Relaxed structures from a DFT study of these cases:
- an O vacancy with added F near the interface of amorphous SiO2 on amorphous InGaZnO4
- an O vacancy near the interface of amorphous SiO2 on amorphous InGaZnO4

They can include metastable forms and reference structures, such as a clean host or a free molecule. Learned potentials proposed many of the starting structures, and made any amorphous part.

A periodic cell (FGa20In20O149Si35Zn20, net moment 1 μB), relaxed in r2SCAN:
245
Lattice="11 0 0 0 11 0 0 0 26.3236" pbc="T T T"
Si 9.372 10.063 0.123
O 4.762 10.31 0.058
O 7.681 9.911 0.23
O 6.766 1.862 0.371
O 1.558 7.529 0.436
O 9.808 0.539 0.451
Zn 8.862 2.128 0.612
O 4.664 3.692 0.557
Zn 0.445 5.848 0.645
Ga 6.325 0.134 0.737
O 2.155 2.557 0.753
O 2.083 10.463 0.761
In 5.348 5.763 0.879
O 9.539 6.096 1.058
O 6.529 7.489 1.146
O 10.094 9.017 1.185
Ga 1.093 8.97 1.664
In 8.506 7.649 1.836
Zn 2.948 3.925 2.027
In 1.912 1.064 2.229
O 9.001 3.251 2.168
O 1.017 4.792 2.263
O 6.085 10.777 2.494
O 4.265 5.394 2.651
Zn 4.66 9.368 2.694
O 2.684 8.474 2.767
Ga 10.638 3.627 2.862
O 0.749 10.262 3.091
O 5.986 2.838 3.152
F 0.004 7.439 3.211
O 0.399 2.025 3.298
O 3.517 10.929 3.276
Zn 7.844 2.476 3.484
O 3.114 2.552 3.459
Zn 3.638 7.002 3.691
O 8.19 8.55 3.671
Ga 5.534 4.509 3.768
O 6.993 5.626 3.919
Zn 7.399 10.286 3.905
In 5.033 1.2 4.008
Zn 0.788 5.763 4.127
Ga 2.248 9.846 4.128
O 8.559 0.82 4.246
O 5.118 8.206 4.236
O 10.312 4.489 4.532
In 10.644 0.615 4.66
O 2.453 6.16 4.948
Zn 6.786 7.377 4.89
In 9.882 8.204 4.886
Ga 2.567 2.232 5.204
O 6.127 10.866 5.283
O 1.767 0.57 5.362
O 4.763 4.573 5.442
In 8.35 4.922 5.411
O 7.271 3.114 5.576
O 2.675 9.008 5.675
O 10.698 9.822 5.768
O 4.273 1.902 5.922
O 8.552 6.947 5.884
Zn 4.999 9.297 5.972
O 0.192 6.954 6.054
O 10.117 1.824 6.339
O 1.854 3.594 6.265
Ga 3.182 4.99 6.314
In 7.929 1.227 6.382
Zn 10.852 3.618 6.388
Ga 1.901 7.533 6.498
Ga 5.626 3.475 6.722
O 6.189 7.921 6.936
In 1.982 10.483 7.229
O 9.437 4.753 7.298
O 3.037 6.412 7.447
O 8.22 10.421 7.353
Ga 10.017 6.587 7.516
O 6.132 1.798 7.631
O 6.592 4.887 7.64
Zn 10.074 9.792 7.649
O 4.223 10.133 7.584
Ga 4.496 0.951 7.67
O 3.995 3.906 7.902
Ga 7.524 8.793 7.862
O 1.542 8.601 8.134
O 2.729 1.271 8.165
O 9.23 8.091 8.28
Zn 10.35 1.63 8.383
Zn 5.641 6.589 8.353
O 8.481 2.199 8.467
Ga 2.387 3.034 8.463
O 0.328 10.979 8.482
Ga 7.951 4.013 8.608
O 0.544 3.234 8.745
O 0.378 6.118 8.761
Ga 6.792 1.468 9.436
In 2.279 6.966 9.395
O 4.346 7.627 9.498
O 6.85 9.119 9.564
O 5.007 0.713 9.704
Ga 10.77 4.656 9.671
In 4.757 9.606 9.741
Zn 4.829 4.113 9.84
O 6.613 3.302 9.932
O 8.935 4.896 9.928
Zn 0.927 9.663 9.996
O 3.122 3.032 10.249
O 6.272 6.102 10.417
O 3.473 5.557 10.58
O 2.834 10.116 10.745
O 7.658 0.699 10.869
In 8.357 9.628 10.891
O 10.304 10.34 10.858
In 3.145 1.123 10.991
O 1.372 8.004 11.075
Ga 7.917 5.847 11.212
O 0.529 4.973 11.328
Ga 4.77 6.733 11.313
O 9.767 2.526 11.416
Zn 2.359 4.27 11.534
O 8.958 7.3 11.653
Ga 10.573 0.905 11.828
In 7.735 2.669 11.817
O 1.272 1.607 11.971
O 4.76 8.505 12.037
In 0.129 6.912 12.341
O 5.704 2.509 12.355
Zn 10.565 3.842 12.619
O 7.602 4.652 12.586
In 2.693 8.935 12.722
O 7.57 9.477 12.816
O 3.601 1.108 13.07
O 4.565 5.728 13.076
O 9.923 0.066 13.41
O 2.181 6.873 13.385
Si 5.107 1.538 13.545
O 2.451 4.176 13.465
Zn 8.504 7.897 13.54
Ga 5.754 9.201 13.523
O 10.229 5.506 13.645
O 5.93 0.135 13.664
Zn 7.908 0.213 13.694
O 10.397 8.397 13.686
O 1.365 10.164 13.752
In 5.95 4.227 13.895
Si 3.112 5.633 13.894
In 1.898 2.041 13.993
O 8.212 2.108 14.007
O 10.853 2.692 14.148
Si 10.83 9.891 14.136
O 6.641 7.755 14.392
O 4.077 9.216 14.509
O 5.097 2.538 14.789
Si 9.458 2.552 14.976
Si 9.753 5.46 15.19
O 8.65 6.654 15.413
O 9.084 4.033 15.538
O 6.352 5.303 15.538
O 3.418 5.66 15.485
Si 6.996 6.736 15.619
O 10.368 10.029 15.7
O 2.11 2.041 15.973
O 0.035 5.697 16.13
Si 4.051 9.698 16.075
O 9.713 1.55 16.216
O 5.382 10.591 16.279
O 2.745 10.537 16.496
O 7.899 10.755 16.477
Si 9.503 0.006 16.649
Si 3.593 5.124 17.009
O 6.642 7.419 17.038
Si 2.478 1.022 17.135
O 4.402 3.75 17.057
O 4.204 8.466 17.099
Si 6.514 0.186 17.241
O 6.324 1.787 17.379
O 2.095 4.95 17.626
Si 0.581 5.514 17.627
Si 4.979 2.537 17.923
Si 5.252 7.51 17.87
O 3.799 1.43 18.005
O 4.45 6.118 17.969
O 1.277 0.949 18.218
O 9.938 10.757 18.176
O 0.571 6.998 18.288
O 10.592 4.546 18.48
O 6.463 10.547 18.732
Si 10.927 0.712 19.04
O 10.071 2.066 19.284
O 5.732 8.084 19.32
O 5.392 3.109 19.394
O 2.609 8.104 19.612
Si 10.358 3.575 19.75
Si 1.162 7.379 19.727
Si 5.873 9.608 19.898
O 4.35 9.971 20.341
O 3.163 4.038 20.398
O 0.287 0.035 20.455
O 0.173 8.397 20.505
O 0.693 3.496 20.648
Si 4.743 3.871 20.643
O 1.349 6.026 20.582
O 9.152 4.123 20.706
O 5.311 5.38 20.86
Si 3.341 8.829 20.87
Si 1.803 4.562 21.064
O 6.744 9.756 21.247
Si 0.617 9.729 21.328
O 2.187 9.583 21.716
O 4.07 7.666 21.752
O 4.997 3.028 22
Si 5.041 6.413 22.074
Si 8.855 3.972 22.289
O 7.579 3.023 22.534
O 6.493 6.973 22.47
O 1.952 4.654 22.664
O 10.834 9.83 22.718
O 6.089 0.834 22.822
Si 6.761 10.364 22.767
O 8.92 8.036 22.868
Si 6.134 2.431 22.972
O 10.194 3.449 23.028
O 8.552 5.409 23.03
O 8.336 10.595 23.121
O 4.389 5.559 23.318
Si 7.878 6.876 23.254
Si 9.451 9.475 23.424
O 6.069 9.395 23.84
Si 2.926 5.077 23.862
O 5.791 2.865 24.498
Si 10.591 3.459 24.604
O 2.323 6.405 24.595
O 0.768 2.378 24.837
O 2.974 3.764 24.826
O 7.613 6.927 24.867
O 2.851 9.128 25.033
O 9.743 9.422 25.006
O 3.024 0.976 25.155
O 10.911 4.947 25.23
O 9.16 3.166 25.349
Si 2.27 2.423 25.458
Si 2.748 7.591 25.609
In 6.156 8.437 25.608
In 8.725 5.26 25.704
Si 3.185 10.505 25.864
Si 5.971 3.182 26.075
O 4.287 7.245 26.083
O 6.879 4.541 26.299

A periodic cell (FGa20In20O149Si35Zn20, charge +1), relaxed in r2SCAN:
245
Lattice="11 0 0 0 11 0 0 0 26.3236" pbc="T T T"
O 9.845 0.649 0.197
O 7.055 4.558 0.246
O 7.73 9.92 0.255
O 6.809 1.849 0.367
O 1.456 7.566 0.408
O 4.763 3.755 0.48
Zn 8.907 2.186 0.581
Zn 0.284 5.935 0.728
Ga 6.317 0.132 0.766
O 2.288 2.592 0.818
O 2.111 10.501 0.785
In 5.168 5.788 0.867
O 6.394 7.514 1.044
O 9.222 6.173 1.065
O 10.124 9.158 1.083
In 8.375 8.03 1.538
Ga 1.07 8.947 1.733
O 0.784 4.699 2.093
Zn 8.04 4.938 2.082
O 8.954 3.238 2.222
Zn 2.597 4.027 2.238
In 1.926 1.09 2.263
O 6.085 10.649 2.489
O 4.097 5.332 2.622
Zn 4.609 9.316 2.724
O 2.723 8.487 2.753
F 0.082 7.595 2.925
O 5.942 2.67 3.12
Ga 10.633 3.664 3.07
O 0.791 10.305 3.077
O 0.332 1.991 3.308
O 3.511 10.939 3.316
O 6.883 5.367 3.545
O 8.232 8.519 3.503
Zn 7.822 2.417 3.635
O 3.03 2.611 3.561
Ga 5.31 4.306 3.671
Zn 3.439 6.941 3.739
Zn 7.42 10.191 3.971
In 5.066 1.066 4.096
O 5.084 8.057 4.186
Ga 2.236 9.848 4.175
O 8.532 0.747 4.282
Zn 6.784 7.29 4.457
O 9.929 4.274 4.635
In 10.626 0.513 4.661
In 9.948 7.859 4.716
O 2.412 6.083 5.033
Ga 2.545 2.148 5.289
O 6.093 10.676 5.297
O 1.748 0.475 5.411
O 4.784 4.489 5.413
O 8.307 6.865 5.532
O 7.202 2.974 5.554
O 10.583 9.62 5.553
In 8.128 4.856 5.652
O 2.679 8.914 5.668
O 4.274 1.808 5.955
Zn 5.003 9.108 6.023
O 0.097 6.883 6.17
Zn 10.797 3.603 6.303
Ga 3.182 4.942 6.295
O 10.139 1.738 6.351
O 1.841 3.495 6.39
Ga 1.886 7.362 6.426
In 7.987 1.165 6.466
Ga 5.576 3.35 6.734
O 6.16 7.86 7.064
In 2.043 10.341 7.279
O 8.267 10.326 7.335
O 9.437 4.728 7.364
O 6.665 4.775 7.533
O 3.073 6.328 7.497
Zn 10.117 9.591 7.46
O 4.227 10.044 7.628
Ga 4.498 0.858 7.743
O 6.147 1.685 7.651
Ga 10.141 6.478 7.699
O 4.034 3.812 7.892
Ga 7.513 8.748 7.902
O 1.496 8.462 8.095
O 2.718 1.19 8.181
O 9.196 7.96 8.216
Zn 10.384 1.509 8.369
Ga 2.353 2.969 8.418
Zn 5.593 6.569 8.398
O 0.296 10.813 8.392
O 8.499 2.141 8.49
Ga 7.969 3.959 8.648
O 0.521 3.087 8.841
O 0.44 5.946 8.89
In 2.284 6.92 9.406
Ga 6.783 1.44 9.476
O 4.311 7.62 9.566
O 6.881 9.162 9.606
O 4.998 0.684 9.743
Ga 10.765 4.481 9.794
In 4.777 9.576 9.834
O 6.598 3.287 9.914
Zn 4.792 4.05 9.853
O 8.936 4.869 9.963
Zn 0.882 9.629 9.989
O 3.086 3.002 10.22
O 6.276 6.112 10.377
O 3.503 5.503 10.593
O 2.803 10.106 10.753
O 10.302 10.413 10.836
O 7.655 0.731 10.926
In 8.37 9.67 10.945
In 3.095 1.111 10.998
O 1.348 7.995 11.062
Ga 7.913 5.87 11.204
Ga 4.772 6.715 11.326
O 9.764 2.589 11.429
O 0.541 4.943 11.404
Zn 2.369 4.234 11.547
O 8.947 7.326 11.648
Ga 10.561 0.955 11.841
In 7.726 2.704 11.845
O 1.257 1.651 11.996
O 4.771 8.519 12.038
In 0.12 6.914 12.344
O 5.687 2.548 12.35
O 7.567 4.692 12.585
Zn 10.559 3.866 12.695
In 2.68 8.942 12.722
O 7.574 9.499 12.858
O 3.587 1.132 13.066
O 4.57 5.76 13.085
O 9.906 0.093 13.401
O 2.176 6.886 13.378
Si 5.093 1.566 13.534
O 2.47 4.187 13.48
Ga 5.747 9.223 13.534
O 5.918 0.164 13.645
Zn 8.496 7.904 13.556
Zn 7.893 0.241 13.745
O 10.179 5.548 13.658
O 10.389 8.422 13.669
O 1.354 10.188 13.735
In 5.94 4.254 13.921
Si 3.113 5.653 13.897
In 1.902 2.066 14.016
O 8.205 2.147 14.024
Si 10.819 9.917 14.122
O 10.848 2.71 14.19
O 6.622 7.768 14.399
O 4.057 9.24 14.502
O 5.082 2.558 14.786
Si 9.444 2.589 15.005
Si 9.735 5.501 15.212
O 8.639 6.698 15.447
O 3.424 5.689 15.486
O 9.075 4.071 15.564
O 6.352 5.327 15.563
Si 6.982 6.767 15.639
O 10.362 10.06 15.687
O 2.104 2.09 15.994
O 0.042 5.733 16.119
Si 4.028 9.735 16.064
O 9.692 1.583 16.238
O 5.359 10.633 16.246
O 7.879 10.785 16.413
O 2.725 10.578 16.488
Si 9.483 0.029 16.629
Si 3.597 5.154 17.01
Si 2.463 1.056 17.146
O 4.415 3.787 17.075
O 6.626 7.461 17.051
O 4.191 8.516 17.1
Si 6.502 0.22 17.196
O 6.317 1.818 17.357
O 2.098 4.965 17.62
Si 0.588 5.534 17.612
Si 4.977 2.558 17.926
Si 5.232 7.556 17.875
O 3.789 1.46 18.013
O 4.432 6.164 17.972
O 1.249 0.976 18.218
O 9.895 10.782 18.161
O 0.571 7.007 18.293
O 10.596 4.558 18.449
O 6.469 10.573 18.683
Si 10.887 0.738 19.02
O 10.038 2.096 19.288
O 5.705 8.137 19.329
O 5.411 3.106 19.406
O 2.599 8.177 19.573
Si 10.354 3.606 19.726
Si 1.192 7.384 19.718
Si 5.851 9.677 19.863
O 4.329 10.057 20.293
O 0.224 0.032 20.425
O 3.149 3.892 20.431
O 1.47 6.023 20.544
O 0.191 8.366 20.53
O 0.67 3.52 20.647
Si 4.74 3.87 20.641
O 9.181 4.218 20.696
O 5.168 5.432 20.789
Si 3.32 8.918 20.824
Si 1.823 4.54 21.054
O 6.706 9.885 21.219
Si 0.6 9.743 21.295
O 4.029 7.759 21.729
O 2.173 9.668 21.679
O 5.106 3.13 22.037
Si 4.969 6.479 21.997
Si 8.902 4.025 22.269
O 6.458 7.01 22.303
O 7.703 2.981 22.479
O 1.966 4.652 22.658
O 10.815 9.844 22.685
O 8.874 8.056 22.784
Si 6.733 10.437 22.751
O 6.089 0.912 22.945
Si 6.241 2.511 22.99
O 8.472 5.438 23.045
O 10.249 3.595 23.052
O 8.315 10.629 23.095
Si 7.789 6.939 23.151
O 4.37 5.666 23.299
Si 9.418 9.489 23.345
Si 2.918 5.146 23.844
O 6.043 9.405 23.767
O 6.048 3.088 24.505
O 2.247 6.475 24.523
Si 10.609 3.603 24.637
O 7.462 6.991 24.764
O 0.794 2.566 24.95
O 3.013 3.867 24.858
O 9.695 9.384 24.928
O 2.804 9.188 25.024
O 3.007 1.05 25.16
O 10.821 5.139 25.227
O 9.165 3.286 25.353
Si 2.322 2.526 25.521
In 8.671 5.395 25.469
In 5.938 8.472 25.527
Si 2.626 7.644 25.57
Si 3.157 10.568 25.858
Si 6.108 3.235 26.112
O 4.16 7.266 26.058
Si 9.417 10.16 26.313
O 4.773 10.347 26.303

A periodic cell (FGa20In20O149Si35Zn20, charge +1), relaxed in r2SCAN:
245
Lattice="11 0 0 0 11 0 0 0 26.3236" pbc="T T T"
Si 9.389 10.072 0.125
O 4.776 10.29 0.069
O 7.699 9.892 0.257
O 6.768 1.853 0.385
O 9.811 0.545 0.478
O 1.566 7.522 0.452
Zn 8.864 2.135 0.616
O 4.678 3.698 0.567
Zn 0.436 5.846 0.646
Ga 6.337 0.122 0.742
O 2.174 2.552 0.759
O 2.098 10.458 0.768
In 5.364 5.754 0.874
O 9.524 6.112 1.034
O 6.526 7.488 1.15
O 10.116 9.02 1.182
Ga 1.11 8.972 1.66
In 8.509 7.68 1.788
Zn 2.953 3.918 2.027
In 1.916 1.061 2.229
O 9 3.242 2.185
O 1.008 4.785 2.268
O 6.084 10.761 2.498
O 4.273 5.391 2.648
Zn 4.652 9.367 2.7
O 2.703 8.473 2.773
Ga 10.637 3.615 2.87
O 0.759 10.255 3.088
O 5.981 2.815 3.157
F 10.998 7.423 3.215
O 0.403 2.014 3.304
O 3.517 10.929 3.285
Zn 7.842 2.467 3.494
O 3.112 2.55 3.466
O 8.201 8.551 3.633
Zn 3.638 6.992 3.697
Ga 5.525 4.485 3.767
O 6.984 5.597 3.912
Zn 7.4 10.276 3.907
In 5.034 1.184 4.02
Zn 0.783 5.747 4.135
Ga 2.247 9.847 4.138
O 5.124 8.193 4.237
O 8.557 0.809 4.254
O 10.304 4.477 4.537
In 10.644 0.607 4.661
O 2.45 6.147 4.945
Zn 6.784 7.362 4.864
In 9.87 8.186 4.874
Ga 2.568 2.219 5.21
O 6.125 10.844 5.282
O 1.767 0.554 5.368
O 4.758 4.557 5.44
In 8.338 4.914 5.416
O 7.274 3.1 5.568
O 2.68 8.994 5.673
O 10.686 9.805 5.741
O 8.524 6.943 5.835
O 4.275 1.889 5.924
O 0.183 6.942 6.045
Zn 5.003 9.28 5.986
O 10.122 1.814 6.339
O 1.851 3.586 6.258
Ga 3.181 4.979 6.318
In 7.94 1.225 6.394
Zn 10.852 3.609 6.4
Ga 1.896 7.522 6.494
Ga 5.622 3.467 6.726
O 6.194 7.918 6.95
In 1.998 10.468 7.241
O 9.437 4.757 7.283
O 8.235 10.407 7.333
O 3.031 6.405 7.443
Ga 10.04 6.569 7.526
O 6.135 1.792 7.627
O 6.599 4.881 7.623
Zn 10.089 9.771 7.636
O 4.223 10.126 7.589
Ga 4.498 0.943 7.683
O 3.993 3.898 7.898
Ga 7.528 8.795 7.872
O 1.523 8.586 8.116
O 2.727 1.269 8.154
O 9.234 8.072 8.244
Zn 10.349 1.615 8.392
Zn 5.656 6.592 8.37
O 8.483 2.201 8.46
Ga 2.385 3.027 8.467
O 0.33 10.965 8.472
Ga 7.945 4.012 8.614
O 0.538 3.227 8.737
O 0.393 6.095 8.758
Ga 6.784 1.476 9.442
In 2.28 6.972 9.395
O 4.343 7.632 9.495
O 6.865 9.13 9.573
O 5.001 0.713 9.7
Ga 10.77 4.643 9.684
In 4.766 9.605 9.77
O 6.608 3.308 9.925
Zn 4.823 4.109 9.853
O 8.936 4.914 9.911
Zn 0.917 9.675 10.017
O 3.115 3.03 10.247
O 6.271 6.11 10.405
O 3.475 5.555 10.571
O 2.829 10.121 10.742
O 7.65 0.707 10.863
In 8.351 9.649 10.931
O 10.294 10.37 10.851
In 3.134 1.127 11.004
O 1.366 8.008 11.064
Ga 7.916 5.853 11.21
O 0.528 4.977 11.33
Ga 4.769 6.733 11.318
O 9.76 2.543 11.411
Zn 2.358 4.274 11.536
O 8.949 7.312 11.652
Ga 10.565 0.923 11.844
In 7.73 2.656 11.84
O 1.265 1.623 11.972
O 4.764 8.517 12.026
O 5.692 2.511 12.343
In 0.13 6.921 12.347
Zn 10.555 3.856 12.627
O 7.596 4.653 12.575
In 2.695 8.941 12.734
O 7.575 9.488 12.852
O 3.592 1.112 13.073
O 4.564 5.735 13.067
O 9.911 0.073 13.412
O 2.184 6.88 13.375
Si 5.101 1.544 13.541
O 2.45 4.184 13.462
Ga 5.751 9.205 13.531
O 10.225 5.52 13.647
Zn 8.502 7.892 13.554
O 5.924 0.142 13.66
O 10.396 8.407 13.68
O 1.359 10.178 13.737
Zn 7.9 0.208 13.788
In 5.949 4.234 13.9
Si 3.113 5.64 13.894
In 1.894 2.053 14.003
O 8.207 2.116 14.016
O 10.845 2.697 14.142
Si 10.827 9.901 14.136
O 6.621 7.742 14.379
O 4.07 9.219 14.506
O 5.094 2.546 14.781
Si 9.456 2.567 14.983
Si 9.751 5.476 15.195
O 8.642 6.67 15.405
O 9.083 4.047 15.537
O 6.356 5.301 15.543
O 3.424 5.662 15.48
Si 6.986 6.74 15.619
O 10.372 10.041 15.701
O 2.103 2.054 15.979
O 0.029 5.714 16.137
Si 4.044 9.701 16.076
O 9.716 1.563 16.218
O 5.383 10.585 16.271
O 7.897 10.773 16.44
O 2.74 10.549 16.485
Si 9.503 0.018 16.648
Si 3.591 5.124 17.009
O 6.63 7.432 17.03
Si 2.469 1.028 17.139
O 4.401 3.751 17.056
O 4.191 8.471 17.1
Si 6.513 0.187 17.232
O 6.316 1.786 17.374
O 2.091 4.949 17.618
Si 0.58 5.522 17.632
Si 4.974 2.538 17.926
Si 5.243 7.515 17.87
O 3.792 1.432 18.007
O 4.447 6.121 17.967
O 1.263 0.947 18.213
O 9.917 10.771 18.179
O 0.583 7.003 18.295
O 10.59 4.557 18.487
O 6.481 10.539 18.719
Si 10.916 0.72 19.044
O 10.065 2.078 19.292
O 5.729 8.087 19.318
O 5.393 3.108 19.395
O 2.621 8.11 19.617
Si 1.175 7.383 19.734
Si 10.356 3.586 19.757
Si 5.881 9.611 19.892
O 4.361 9.983 20.337
O 3.163 4.023 20.406
O 0.277 0.038 20.455
O 0.185 8.397 20.513
Si 4.745 3.871 20.644
O 1.367 6.029 20.588
O 0.69 3.503 20.657
O 9.157 4.141 20.725
O 5.298 5.387 20.857
Si 3.351 8.844 20.871
Si 1.808 4.561 21.069
O 6.749 9.757 21.246
Si 0.624 9.736 21.328
O 2.196 9.602 21.714
O 4.081 7.685 21.762
O 5.012 3.039 22.007
Si 5.042 6.422 22.07
Si 8.866 3.974 22.305
O 6.503 6.966 22.465
O 7.593 3.023 22.552
O 1.959 4.652 22.672
O 10.844 9.832 22.721
O 6.094 0.835 22.828
Si 6.766 10.365 22.764
O 8.929 8.032 22.886
Si 6.144 2.432 22.976
O 10.207 3.452 23.04
O 8.558 5.403 23.08
O 8.34 10.593 23.125
O 4.395 5.572 23.325
Si 7.878 6.88 23.261
Si 9.461 9.479 23.423
O 6.073 9.399 23.844
Si 2.937 5.071 23.864
O 5.802 2.862 24.508
Si 10.604 3.451 24.614
O 2.328 6.387 24.619
O 2.991 3.755 24.83
O 0.781 2.37 24.852
O 7.598 6.936 24.876
O 2.862 9.116 25.045
O 9.754 9.439 25.008
O 3.043 0.969 25.167
O 10.919 4.938 25.247
O 9.17 3.16 25.357
Si 2.286 2.418 25.461
Si 2.755 7.579 25.62
In 6.147 8.434 25.602
In 8.728 5.258 25.669
Si 3.199 10.496 25.867
Si 5.983 3.177 26.08
O 4.294 7.238 26.1
O 6.897 4.532 26.314

A periodic cell (FGa20In20O149Si35Zn20, charge +1), relaxed in HSE06:
245
Lattice="11 0 0 0 11 0 0 0 26.3236" pbc="T T T"
O 4.772 10.315 0.024
Si 9.379 10.08 0.094
O 7.693 9.899 0.252
O 9.797 0.554 0.418
O 6.749 1.861 0.384
O 1.577 7.539 0.451
Zn 8.852 2.143 0.581
O 4.678 3.721 0.551
Zn 0.423 5.867 0.63
Ga 6.318 0.125 0.723
O 2.181 2.538 0.744
O 2.116 10.474 0.758
In 5.365 5.76 0.874
O 9.513 6.14 1.015
O 6.558 7.468 1.102
O 10.12 9.044 1.152
Ga 1.126 9.006 1.634
In 8.521 7.716 1.757
Zn 2.943 3.914 2.017
In 1.909 1.069 2.226
O 8.995 3.228 2.169
O 0.985 4.781 2.25
O 6.053 10.761 2.476
O 4.267 5.395 2.639
Zn 4.621 9.386 2.728
O 2.684 8.489 2.778
Ga 10.623 3.612 2.86
O 0.755 10.275 3.059
O 5.949 2.805 3.183
F 10.953 7.415 3.235
O 0.381 2.009 3.285
O 3.49 10.942 3.306
Zn 7.819 2.486 3.475
O 3.078 2.551 3.46
O 8.193 8.574 3.592
Zn 3.603 6.993 3.696
Ga 5.491 4.477 3.775
O 6.959 5.564 3.897
Zn 7.389 10.303 3.88
In 5.012 1.178 4.029
Zn 0.765 5.746 4.111
Ga 2.21 9.859 4.142
O 5.097 8.187 4.239
O 8.533 0.836 4.259
O 10.281 4.479 4.521
In 10.618 0.627 4.65
Zn 6.768 7.357 4.782
O 2.416 6.153 4.949
In 9.827 8.18 4.873
Ga 2.543 2.213 5.205
O 6.104 10.839 5.26
O 1.728 0.556 5.369
O 4.727 4.559 5.448
In 8.33 4.931 5.401
O 7.263 3.132 5.583
O 2.622 9.001 5.676
O 10.625 9.818 5.69
O 8.46 6.953 5.776
O 4.247 1.882 5.908
Zn 5.016 9.279 5.994
O 0.144 6.967 6.064
O 1.826 3.59 6.229
O 10.103 1.828 6.329
Ga 3.145 4.976 6.319
In 7.932 1.26 6.392
Zn 10.831 3.625 6.387
Ga 1.861 7.527 6.501
Ga 5.611 3.493 6.732
O 6.185 7.949 6.989
In 1.981 10.472 7.242
O 9.419 4.793 7.271
O 8.21 10.449 7.335
O 2.969 6.393 7.448
O 6.107 1.812 7.615
Ga 10.046 6.58 7.557
Zn 10.065 9.796 7.59
O 4.201 10.141 7.577
Ga 4.474 0.957 7.661
O 6.57 4.888 7.65
O 3.956 3.89 7.896
Ga 7.517 8.836 7.878
O 2.705 1.272 8.126
O 1.523 8.597 8.132
O 9.216 8.092 8.2
Zn 10.335 1.626 8.38
O 8.461 2.222 8.445
Zn 5.686 6.623 8.401
Ga 2.367 3.013 8.485
O 0.307 10.963 8.456
Ga 7.928 4.023 8.614
O 0.528 3.241 8.735
O 0.377 6.113 8.794
Ga 6.747 1.505 9.428
In 2.28 6.983 9.401
O 4.333 7.647 9.508
O 6.857 9.173 9.58
O 4.981 0.719 9.683
Ga 10.767 4.647 9.696
In 4.743 9.62 9.737
Zn 4.796 4.095 9.836
O 6.59 3.322 9.927
O 8.934 4.899 9.911
Zn 0.902 9.669 10.024
O 3.094 3.009 10.258
O 6.293 6.158 10.418
O 3.49 5.556 10.563
O 2.834 10.128 10.749
O 7.634 0.746 10.833
In 8.323 9.731 10.927
O 10.28 10.387 10.859
In 3.139 1.121 11.044
O 1.369 7.998 11.08
Ga 7.926 5.844 11.216
O 0.528 4.967 11.339
Ga 4.775 6.738 11.32
O 9.766 2.521 11.445
Zn 2.366 4.29 11.537
O 8.979 7.269 11.673
In 7.74 2.648 11.844
Ga 10.582 0.913 11.889
O 1.281 1.601 12.015
O 4.751 8.502 12.053
O 5.716 2.497 12.349
In 0.125 6.911 12.356
Zn 10.561 3.845 12.645
O 7.592 4.634 12.565
In 2.699 8.913 12.745
O 7.573 9.498 12.833
O 3.612 1.139 13.095
O 4.572 5.721 13.066
O 9.925 0.044 13.438
O 2.198 6.864 13.377
O 2.469 4.18 13.464
Zn 8.508 7.899 13.534
Ga 5.755 9.201 13.536
Si 5.128 1.547 13.553
O 5.934 0.14 13.68
O 10.243 5.505 13.664
O 10.4 8.387 13.699
O 1.368 10.127 13.748
Zn 7.91 0.193 13.842
In 5.966 4.241 13.898
Si 3.129 5.633 13.898
In 1.92 2.081 14.024
O 8.239 2.102 14.022
O 10.867 2.686 14.16
Si 10.84 9.873 14.157
O 6.662 7.768 14.401
O 4.088 9.218 14.52
O 5.137 2.559 14.781
Si 9.478 2.553 14.994
Si 9.766 5.463 15.208
O 8.663 6.653 15.419
O 9.105 4.032 15.549
O 6.368 5.318 15.524
O 3.436 5.651 15.482
Si 7.016 6.744 15.625
O 10.38 10.02 15.719
O 2.12 2.021 15.991
O 0.044 5.703 16.145
Si 4.067 9.693 16.087
O 9.737 1.546 16.223
O 5.399 10.584 16.288
O 2.764 10.528 16.508
O 7.909 10.78 16.451
Si 9.518 0.007 16.66
Si 3.607 5.124 17.011
O 6.662 7.418 17.043
O 4.404 3.744 17.065
O 4.226 8.458 17.099
Si 6.526 0.187 17.247
Si 2.485 1.006 17.153
O 6.32 1.783 17.395
O 2.108 4.966 17.622
Si 0.593 5.521 17.639
Si 4.976 2.533 17.937
Si 5.273 7.505 17.872
O 3.801 1.426 18.019
O 4.472 6.115 17.961
O 1.281 0.917 18.225
O 9.929 10.761 18.189
O 0.577 7 18.3
O 10.612 4.546 18.487
O 6.498 10.535 18.727
Si 10.932 0.705 19.051
O 10.093 2.068 19.284
O 5.75 8.083 19.318
O 5.385 3.105 19.404
O 2.616 8.11 19.612
Si 1.175 7.38 19.735
Si 10.367 3.575 19.751
Si 5.889 9.605 19.891
O 4.366 9.97 20.323
O 3.159 4.011 20.433
O 0.282 0.028 20.465
O 0.192 8.392 20.52
O 1.375 6.025 20.581
O 0.687 3.506 20.667
Si 4.741 3.861 20.655
O 9.152 4.116 20.699
O 5.293 5.375 20.86
Si 3.353 8.838 20.86
Si 1.804 4.563 21.078
O 6.746 9.762 21.245
Si 0.634 9.727 21.331
O 4.078 7.677 21.747
O 2.207 9.599 21.707
O 5.017 3.026 22.01
Si 5.034 6.417 22.062
Si 8.862 3.971 22.279
O 7.595 3.021 22.541
O 6.49 6.965 22.457
O 1.942 4.675 22.678
O 10.859 9.815 22.727
O 6.108 0.834 22.842
Si 6.782 10.369 22.758
O 8.921 8.035 22.851
Si 6.153 2.429 22.976
O 10.199 3.459 23.026
O 8.557 5.409 23.017
O 8.359 10.598 23.088
Si 7.88 6.875 23.224
O 4.381 5.574 23.315
Si 9.461 9.471 23.399
O 6.111 9.401 23.844
Si 2.931 5.074 23.864
O 5.814 2.869 24.503
Si 10.591 3.479 24.597
O 2.339 6.383 24.64
O 2.982 3.751 24.816
O 7.612 6.923 24.838
O 0.761 2.398 24.853
O 2.858 9.119 25.037
O 9.722 9.422 24.986
O 3.012 0.969 25.132
O 10.897 4.964 25.226
O 9.16 3.196 25.342
Si 2.271 2.418 25.445
Si 2.764 7.588 25.621
In 6.168 8.421 25.581
In 8.717 5.275 25.67
Si 3.197 10.507 25.842
Si 5.981 3.19 26.074
O 4.302 7.253 26.102
O 6.892 4.541 26.312
